Relaxed structures from a DFT study of the 180° domain wall on (10-10) in R3c LiTaO3

They can include metastable forms and reference structures, such as a clean host or a free molecule. Learned potentials proposed many of the starting structures, and made any amorphous part.

The unit cell (LiTaO3), relaxed in r2SCAN+rVV10:
{"group": "R3c", "cell": {"a": 5.168, "c": 13.683}, "sites": [["Li", "6a", 0, 0, 0.204], ["O", "18b", 0.0102, 0.3818, 0.75], ["Ta", "6a", 0, 0, 0.4859]]}

The unit cell (LiTaO3), relaxed in LDA:
{"group": "R3c", "cell": {"a": 5.125, "c": 13.576}, "sites": [["Li", "6a", 0, 0, 0.2961], ["O", "18b", 0.0474, 0.3444, 0.5835], ["Ta", "6a", 0, 0, 0.0133]]}

The unit cell (LiTaO3), relaxed in HSE06:
{"group": "R3c", "cell": {"a": 5.189, "c": 13.708}, "sites": [["Li", "6a", 0, 0, 0.2041], ["O", "18b", 0.0095, 0.3863, 0.75], ["Ta", "6a", 0, 0, 0.4859]]}

The unit cell (LiTaO3), relaxed in r2SCAN:
{"group": "R3c", "cell": {"a": 5.189, "c": 13.722}, "sites": [["Li", "6a", 0, 0, 0.204], ["O", "18b", 0.0097, 0.3842, 0.7501], ["Ta", "6a", 0, 0, 0.4858]]}

The unit cell (LiTaO3), relaxed in PBEsol:
{"group": "R3c", "cell": {"a": 5.19, "c": 13.691}, "sites": [["Li", "6a", 0, 0, 0.2956], ["O", "18b", 0.0518, 0.3433, 0.5835], ["Ta", "6a", 0, 0, 0.0138]]}
